Relaxed structures: Pnnm CuSe2(001) on Fm-3m Rh(111)

3 cells of CuSe2(001) on 15 of Rh(111), with [110] along [01-1]; the film is strained by +1.3% and −0.8% in the plane and −0.3% along its normal. The learned potential PET-MAD placed the film on the substrate, for up to three pairs of terminations. DFT then relaxed up to 6 Å on each side of the interface, with the rest of the substrate held and the rest of the film rigid, and the same atoms of each slab alone.

The interface (21 Cu, 90 Rh and 42 Se atoms), relaxed in r2SCAN+rVV10:
153
Lattice="-4.0247 -6.971 0 9.3909 -6.971 0 0 0 38.4" pbc="T T F"
Rh 2.685 -10.844 7.109
Rh 5.368 -10.844 7.109
Rh -1.339 -8.521 7.109
Rh 1.344 -8.521 7.109
Rh 4.027 -8.521 7.109
Rh 6.71 -8.521 7.109
Rh -2.681 -6.197 7.109
Rh 0.002 -6.197 7.109
Rh 2.685 -6.197 7.109
Rh 5.368 -6.197 7.109
Rh 8.052 -6.197 7.109
Rh -1.339 -3.873 7.109
Rh 1.344 -3.873 7.109
Rh 4.027 -3.873 7.109
Rh 0.002 -1.55 7.109
Rh 5.367 -12.395 9.248
Rh 1.342 -10.071 9.248
Rh 4.026 -10.071 9.248
Rh 6.709 -10.071 9.248
Rh -2.682 -7.748 9.248
Rh 0.001 -7.748 9.248
Rh 2.684 -7.748 9.248
Rh 5.367 -7.748 9.248
Rh 8.05 -7.748 9.248
Rh -1.341 -5.424 9.248
Rh 1.342 -5.424 9.248
Rh 4.026 -5.424 9.248
Rh 6.709 -5.424 9.248
Rh 0.001 -3.1 9.248
Rh 2.684 -3.101 9.248
Rh 4.031 -11.614 11.411
Rh 0.006 -9.29 11.411
Rh 2.689 -9.29 11.411
Rh 5.372 -9.29 11.411
Rh -4.019 -6.966 11.411
Rh -1.336 -6.966 11.411
Rh 1.348 -6.966 11.411
Rh 4.031 -6.966 11.411
Rh 6.714 -6.966 11.411
Rh -2.677 -4.643 11.411
Rh 0.006 -4.643 11.411
Rh 2.689 -4.643 11.411
Rh 5.372 -4.643 11.411
Rh -1.336 -2.319 11.411
Rh 1.348 -2.319 11.411
Rh 2.682 -10.833 13.622
Rh 5.363 -10.838 13.604
Rh -1.341 -8.513 13.607
Rh 1.348 -8.513 13.623
Rh 4.027 -8.515 13.604
Rh 6.712 -8.514 13.591
Rh -2.678 -6.188 13.589
Rh 0.01 -6.194 13.617
Rh 2.677 -6.188 13.609
Rh 5.367 -6.199 13.61
Rh 8.046 -6.182 13.619
Rh -1.339 -3.868 13.62
Rh 1.346 -3.867 13.614
Rh 4.029 -3.871 13.611
Rh -0.007 -1.539 13.593
Rh 5.358 -12.397 15.792
Rh 1.361 -10.058 15.804
Rh 4.023 -10.072 15.808
Rh 6.703 -10.069 15.772
Rh 2.692 -7.752 15.803
Rh -2.691 -7.721 15.778
Rh 0.022 -7.738 15.794
Rh 5.379 -7.743 15.785
Rh 8.058 -7.736 15.781
Rh -1.325 -5.414 15.785
Rh 1.356 -5.427 15.819
Rh 4.019 -5.419 15.803
Rh 6.713 -5.431 15.815
Rh 0.014 -3.101 15.784
Rh 2.699 -3.093 15.772
Rh 5.404 -9.295 17.943
Rh -1.342 -6.991 17.926
Rh 4.095 -6.957 17.935
Rh -2.645 -4.62 17.928
Rh -1.336 -2.378 17.928
Rh 1.379 -2.276 17.913
Rh 0.017 -9.296 17.962
Rh 6.708 -7.004 18.035
Rh 2.739 -4.608 18.036
Rh 5.327 -4.646 17.959
Rh 4.018 -11.622 18.102
Rh 2.703 -9.284 18.125
Rh 1.396 -6.987 18.11
Rh 0.01 -4.62 18.101
Rh 0.033 -0.035 18.089
Se 5.514 -12.248 19.838
Se -0.094 -6.354 19.84
Se 2.509 -10.963 19.912
Se 7.99 -7.99 19.878
Se 2.939 -7.618 19.916
Se 1.448 -3.631 19.875
Cu 6.773 -10.153 20.173
Cu -1.349 -8.453 20.156
Cu 4.781 -5.842 20.219
Se 0.124 -9.351 21.905
Se 5.298 -9.258 21.914
Cu 2.711 -9.306 22.038
Se 3.525 -4.686 22.05
Se -2.413 -6.963 22.086
Se 5.935 -6.956 22.078
Se -1.561 -4.674 22.081
Cu 8.47 -7.012 22.194
Cu 0.986 -4.627 22.186
Cu 6.489 -10.45 23.824
Cu -1.069 -8.16 23.821
Se 4.606 -12.199 23.858
Se 2.595 -10.999 23.869
Se 2.825 -7.611 23.867
Se 0.816 -6.411 23.853
Cu 4.717 -5.814 23.898
Se 1.056 -2.917 23.913
Se -0.993 -1.758 23.916
Se 0.136 -9.334 25.723
Cu 2.709 -9.306 25.722
Se 5.281 -9.274 25.725
Se -2.321 -6.95 25.725
Se 5.949 -7.01 25.723
Cu 8.523 -6.982 25.722
Se -1.653 -4.687 25.723
Cu 0.92 -4.659 25.722
Se 3.492 -4.627 25.725
Se 4.599 -12.232 27.589
Se 2.607 -11.029 27.59
Cu 6.51 -10.463 27.579
Cu -1.093 -8.139 27.579
Se 2.81 -7.584 27.589
Se 0.818 -6.382 27.59
Cu 4.721 -5.816 27.579
Se 1.021 -2.937 27.589
Se -0.97 -1.734 27.59
Se 0.213 -9.369 29.357
Se 5.201 -9.249 29.355
Se 6.027 -7.045 29.357
Se -2.402 -6.925 29.355
Se -1.575 -4.721 29.357
Se 3.412 -4.601 29.355
Cu 2.708 -9.316 29.565
Cu 8.522 -6.992 29.565
Cu 0.919 -4.669 29.565
Cu 6.5 -10.479 30.872
Cu -1.102 -8.155 30.872
Cu 4.711 -5.832 30.872
Se 4.662 -12.126 31.336
Se 2.532 -11.152 31.336
Se 2.873 -7.478 31.336
Se 0.743 -6.505 31.336
Se 1.084 -2.831 31.336
Se -1.045 -1.858 31.336

The strained slab of Pnnm CuSe2(001) alone (21 Cu and 42 Se atoms), relaxed in r2SCAN+rVV10:
63
Lattice="-4.0247 -6.971 0 9.3909 -6.971 0 0 0 25.6" pbc="T T F"
Se 4.659 -12.134 7.202
Se 2.54 -11.13 7.203
Se 2.869 -7.486 7.203
Se 0.751 -6.482 7.204
Se 1.08 -2.838 7.202
Se -1.039 -1.834 7.205
Cu 6.501 -10.469 7.626
Cu -1.101 -8.145 7.625
Cu 4.715 -5.821 7.626
Cu 2.705 -9.307 8.97
Cu 8.518 -6.984 8.972
Cu 0.916 -4.66 8.97
Se 0.193 -9.371 9.183
Se 5.216 -9.238 9.186
Se 6.006 -7.048 9.184
Se -2.386 -6.914 9.185
Se -1.596 -4.724 9.183
Se 3.427 -4.591 9.184
Se 4.591 -12.239 10.93
Se 2.61 -11.013 10.931
Cu 6.506 -10.464 10.939
Cu -1.096 -8.14 10.939
Se 2.803 -7.591 10.931
Se 0.821 -6.366 10.932
Cu 4.717 -5.816 10.939
Se 1.014 -2.944 10.93
Se -0.968 -1.719 10.932
Se 0.134 -9.33 12.799
Cu 2.707 -9.302 12.798
Se 5.279 -9.27 12.8
Se 5.947 -7.006 12.799
Cu 8.521 -6.979 12.798
Se -2.324 -6.946 12.8
Se -1.655 -4.683 12.799
Cu 0.918 -4.655 12.798
Se 3.49 -4.623 12.8
Se 4.597 -12.228 14.665
Se 2.605 -11.025 14.666
Cu 6.508 -10.459 14.655
Cu -1.095 -8.136 14.655
Se 2.808 -7.581 14.665
Se 0.816 -6.378 14.666
Cu 4.719 -5.812 14.655
Se 1.019 -2.933 14.665
Se -0.972 -1.73 14.666
Se 0.211 -9.365 16.432
Se 5.199 -9.245 16.431
Se 6.025 -7.041 16.432
Se -2.404 -6.921 16.431
Se -1.577 -4.718 16.432
Se 3.41 -4.598 16.431
Cu 2.706 -9.312 16.641
Cu 8.52 -6.989 16.641
Cu 0.917 -4.665 16.641
Cu 6.498 -10.475 17.948
Cu -1.105 -8.152 17.948
Cu 4.709 -5.828 17.948
Se 4.66 -12.122 18.412
Se 2.53 -11.149 18.412
Se 2.871 -7.474 18.412
Se 0.741 -6.501 18.412
Se 1.082 -2.827 18.412
Se -1.048 -1.854 18.412
